Relaxed structures from a DFT study of these cases:
- I in place of one Si atom in the top plane of the Si-terminated C54-TiSi2(111) surface; axes a < b < c
- I in place of one Si atom 0.6 Å below the Si-terminated C54-TiSi2(111) surface; axes a < b < c
- I in place of one Si atom 3.1 Å below the Si-terminated C54-TiSi2(111) surface; axes a < b < c
- I in place of one Si atom 4.4 Å below the Si-terminated C54-TiSi2(111) surface; axes a < b < c

They can include metastable forms, forms that only their symmetry keeps from distorting, and reference structures, such as a clean host or a free molecule. Many lattices were held, and may come from another functional. Learned potentials proposed many of the starting structures, and made any amorphous part.

A slab (1 I, 35 Si and 18 Ti atoms), relaxed in rev-vdW-DF2 with the first 15 atoms held:
54
Lattice="7.6399 0 0 -3.5942 8.9087 0 0 0 24.4" pbc="T T F"
Si 1.923 2.756 5.5
Si -1.822 5.725 5.5
Si 2.073 8.695 5.5
Si 4.988 2.775 6.434
Si 1.243 5.744 6.434
Si -2.502 8.714 6.434
Ti 3.425 0.784 6.756
Ti -0.319 3.754 6.756
Ti 3.576 6.724 6.756
Ti 6.49 0.804 7.689
Ti 2.746 3.773 7.689
Ti -0.999 6.743 7.689
Si 1.183 1.783 8.011
Si 5.079 4.752 8.011
Si 1.334 7.722 8.011
Si 4.258 1.823 8.931
Si 0.512 4.8 8.928
Si 4.407 7.766 8.928
Si -1.106 2.859 9.212
Si 2.792 5.831 9.21
Si -0.956 8.794 9.218
Si 1.948 2.851 10.139
Si 2.097 8.798 10.139
Si -1.809 5.841 10.155
Ti 0.391 0.866 10.5
Ti 4.284 3.831 10.506
Ti 0.535 6.803 10.503
Ti 3.436 0.896 11.419
Ti -0.312 3.885 11.415
Ti 3.583 6.851 11.425
Si 5.788 1.838 11.721
Si 2.039 4.807 11.713
Si -1.708 7.808 11.747
Si 1.225 1.908 12.703
Si 5.141 4.875 12.714
Si 1.39 7.859 12.691
Si 3.504 2.935 12.965
Si -0.231 5.91 12.988
Si 3.677 8.878 12.989
Si 2.845 5.92 13.737
Si -1.031 2.969 13.757
Si -0.876 8.863 13.872
Ti 5.05 0.996 14.267
Ti 1.278 3.95 14.343
Ti -2.487 6.883 14.409
Ti 4.352 3.935 15.144
Ti 0.482 0.94 15.174
Ti 0.519 6.957 15.167
Si 2.812 1.98 15.301
Si -0.956 4.927 15.431
Si 2.828 8.006 15.435
Si 6.451 2.592 16.104
Si 2.713 5.686 16.087
I -1.525 8.025 16.985

A slab (1 I, 35 Si and 18 Ti atoms), relaxed in rev-vdW-DF2 with the first 15 atoms held:
54
Lattice="7.6399 0 0 -3.5942 8.9087 0 0 0 24.4" pbc="T T F"
Si 1.923 2.756 5.5
Si -1.822 5.725 5.5
Si 2.073 8.695 5.5
Si 4.988 2.775 6.434
Si 1.243 5.744 6.434
Si -2.502 8.714 6.434
Ti 3.425 0.784 6.756
Ti -0.319 3.754 6.756
Ti 3.576 6.724 6.756
Ti 6.49 0.804 7.689
Ti 2.746 3.773 7.689
Ti -0.999 6.743 7.689
Si 1.183 1.783 8.011
Si 5.079 4.752 8.011
Si 1.334 7.722 8.011
Si 4.257 1.818 8.93
Si 0.51 4.804 8.926
Si 4.411 7.767 8.93
Si -1.11 2.862 9.206
Si 2.791 5.829 9.211
Si -0.954 8.793 9.228
Si 1.948 2.846 10.14
Si 2.101 8.795 10.139
Si -1.815 5.853 10.15
Ti 0.392 0.866 10.503
Ti 4.275 3.827 10.494
Ti 0.536 6.807 10.506
Ti 3.438 0.888 11.444
Ti -0.31 3.887 11.404
Ti 3.589 6.855 11.422
Si 5.787 1.838 11.709
Si 2.042 4.806 11.7
Si -1.705 7.817 11.798
Si 1.233 1.904 12.706
Si 5.124 4.874 12.671
Si 1.387 7.867 12.704
Si 3.512 2.946 12.951
Si -0.253 5.897 12.992
Si 3.675 8.885 12.99
Si -1.04 2.985 13.704
Si 2.796 5.926 13.714
Si -0.886 8.849 14.025
Ti 5.074 1.014 14.3
Ti -2.52 6.856 14.3
Ti 1.272 3.947 14.351
Ti 4.359 3.977 15.102
Ti 0.627 6.945 15.114
Ti 0.478 1.013 15.193
Si 2.837 1.998 15.387
Si -0.988 5.109 15.515
Si 2.924 8.037 15.465
Si 6.498 2.752 16.049
Si 2.754 5.693 16.062
I 1.964 0.654 17.601

A slab (1 I, 35 Si and 18 Ti atoms), relaxed in rev-vdW-DF2 with the first 15 atoms held:
54
Lattice="7.6399 0 0 -3.5942 8.9087 0 0 0 24.4" pbc="T T F"
Si 1.923 2.756 5.5
Si -1.822 5.725 5.5
Si 2.073 8.695 5.5
Si 4.988 2.775 6.434
Si 1.243 5.744 6.434
Si -2.502 8.714 6.434
Ti 3.425 0.784 6.756
Ti -0.319 3.754 6.756
Ti 3.576 6.724 6.756
Ti 6.49 0.804 7.689
Ti 2.746 3.773 7.689
Ti -0.999 6.743 7.689
Si 1.183 1.783 8.011
Si 5.079 4.752 8.011
Si 1.334 7.722 8.011
Si 4.261 1.825 8.926
Si 0.513 4.802 8.933
Si 4.41 7.767 8.927
Si -1.102 2.856 9.212
Si 2.79 5.831 9.214
Si -0.954 8.797 9.211
Si 1.94 2.855 10.139
Si -1.793 5.831 10.14
Si 2.096 8.798 10.139
Ti 0.381 0.855 10.514
Ti 4.281 3.835 10.497
Ti 0.545 6.812 10.517
Ti 3.44 0.908 11.41
Ti -0.306 3.878 11.419
Ti 3.591 6.849 11.42
Si 5.777 1.842 11.701
Si 2.04 4.819 11.742
Si -1.707 7.787 11.735
Si 1.22 1.902 12.685
Si 5.124 4.9 12.684
Si 1.4 7.874 12.732
Si 3.492 2.939 12.974
Si -0.217 5.911 13.012
Si 3.658 8.849 13.062
Si -1.069 2.931 13.723
Si -0.87 8.908 13.75
Si 2.82 5.946 13.766
Ti 5.016 1.017 14.347
Ti 1.259 3.91 14.316
Ti -2.458 6.915 14.285
Ti 4.412 3.999 15.106
Ti 0.467 1.049 15.155
Ti 0.729 6.997 15.183
Si 2.792 2.091 15.477
Si -0.95 5.215 15.458
Si 2.708 5.563 16.041
Si -0.961 2.959 16.091
Si -1.099 8.608 16.085
I 2.446 8.774 16.727

A slab (1 I, 35 Si and 18 Ti atoms), relaxed in rev-vdW-DF2 with the first 15 atoms held:
54
Lattice="7.6399 0 0 -3.5942 8.9087 0 0 0 24.4" pbc="T T F"
Si 1.923 2.756 5.5
Si -1.822 5.725 5.5
Si 2.073 8.695 5.5
Si 4.988 2.775 6.434
Si 1.243 5.744 6.434
Si -2.502 8.714 6.434
Ti 3.425 0.784 6.756
Ti -0.319 3.754 6.756
Ti 3.576 6.724 6.756
Ti 6.49 0.804 7.689
Ti 2.746 3.773 7.689
Ti -0.999 6.743 7.689
Si 1.183 1.783 8.011
Si 5.079 4.752 8.011
Si 1.334 7.722 8.011
Si 4.269 1.837 8.927
Si 0.522 4.795 8.921
Si 4.417 7.779 8.939
Si -1.093 2.867 9.198
Si 2.796 5.84 9.198
Si -0.943 8.804 9.218
Si 1.955 2.857 10.116
Si -1.78 5.807 10.125
Si 2.079 8.813 10.126
Ti 0.397 0.877 10.546
Ti 4.272 3.86 10.509
Ti 0.548 6.787 10.504
Ti -0.31 3.864 11.43
Ti 3.596 6.804 11.422
Ti 3.432 0.908 11.452
Si 5.707 1.953 11.65
Si 2.02 4.807 11.704
Si -1.615 7.713 11.7
Si 1.388 2.124 12.667
Si 5.114 4.903 12.709
Si 1.125 7.75 12.744
Si 3.603 2.942 13.045
Si -0.268 5.789 13.1
I 3.622 8.896 13.054
Si 2.66 0.03 13.817
Si -1.078 3.015 13.807
Si 2.809 5.858 13.765
Ti 4.993 0.968 14.368
Ti -2.482 6.878 14.395
Ti 1.285 3.944 14.455
Ti 4.411 4.008 15.178
Ti 0.667 6.982 15.18
Ti 0.518 1.06 15.257
Si 2.837 2.116 15.572
Si -0.938 5.117 15.602
Si 2.885 8.189 15.942
Si 2.88 5.799 16.112
Si -1.092 2.764 16.181
Si -0.952 8.664 16.176

A slab (1 I, 35 Si and 18 Ti atoms), relaxed in rev-vdW-DF2 with the first 15 atoms held:
54
Lattice="7.6399 0 0 -3.5942 8.9087 0 0 0 24.4" pbc="T T F"
Si 1.923 2.756 5.5
Si -1.822 5.725 5.5
Si 2.073 8.695 5.5
Si 4.988 2.775 6.434
Si 1.243 5.744 6.434
Si -2.502 8.714 6.434
Ti 3.425 0.784 6.756
Ti -0.319 3.754 6.756
Ti 3.576 6.724 6.756
Ti 6.49 0.804 7.689
Ti 2.746 3.773 7.689
Ti -0.999 6.743 7.689
Si 1.183 1.783 8.011
Si 5.079 4.752 8.011
Si 1.334 7.722 8.011
Si 4.321 1.824 8.924
Si 0.514 4.815 8.908
Si 4.444 7.802 8.924
Si 2.83 5.905 9.122
Si -1.063 2.859 9.227
Si -0.916 8.794 9.229
Si 2.046 2.68 10.014
Si -1.803 5.85 10.163
Si 2.102 8.81 10.164
Ti 0.403 0.851 10.564
Ti 4.321 3.819 10.555
Ti 0.556 6.806 10.552
Ti 3.615 6.908 11.438
Ti 3.452 0.923 11.45
Ti -0.368 3.891 11.455
Si 5.811 1.82 11.78
I 2.077 4.781 11.807
Si -1.682 7.798 11.773
Si 1.267 1.856 12.798
Si 5.148 4.873 12.811
Si 1.409 7.885 12.777
Si -0.334 5.985 13.078
Si 3.679 8.886 13.082
Si 3.628 2.791 13.177
Si 2.745 0.029 13.818
Si -1.023 2.973 13.82
Si 2.927 6.119 14.067
Ti 1.326 3.955 14.409
Ti 5.087 0.965 14.477
Ti -2.381 6.96 14.462
Ti 0.527 1.039 15.217
Ti 4.391 4.049 15.232
Ti 0.687 6.972 15.205
Si -0.891 5.084 15.599
Si 2.836 2.149 15.655
Si 3.016 8.032 15.673
Si -1.089 2.755 16.184
Si -0.881 8.716 16.177
Si 2.74 5.649 16.381
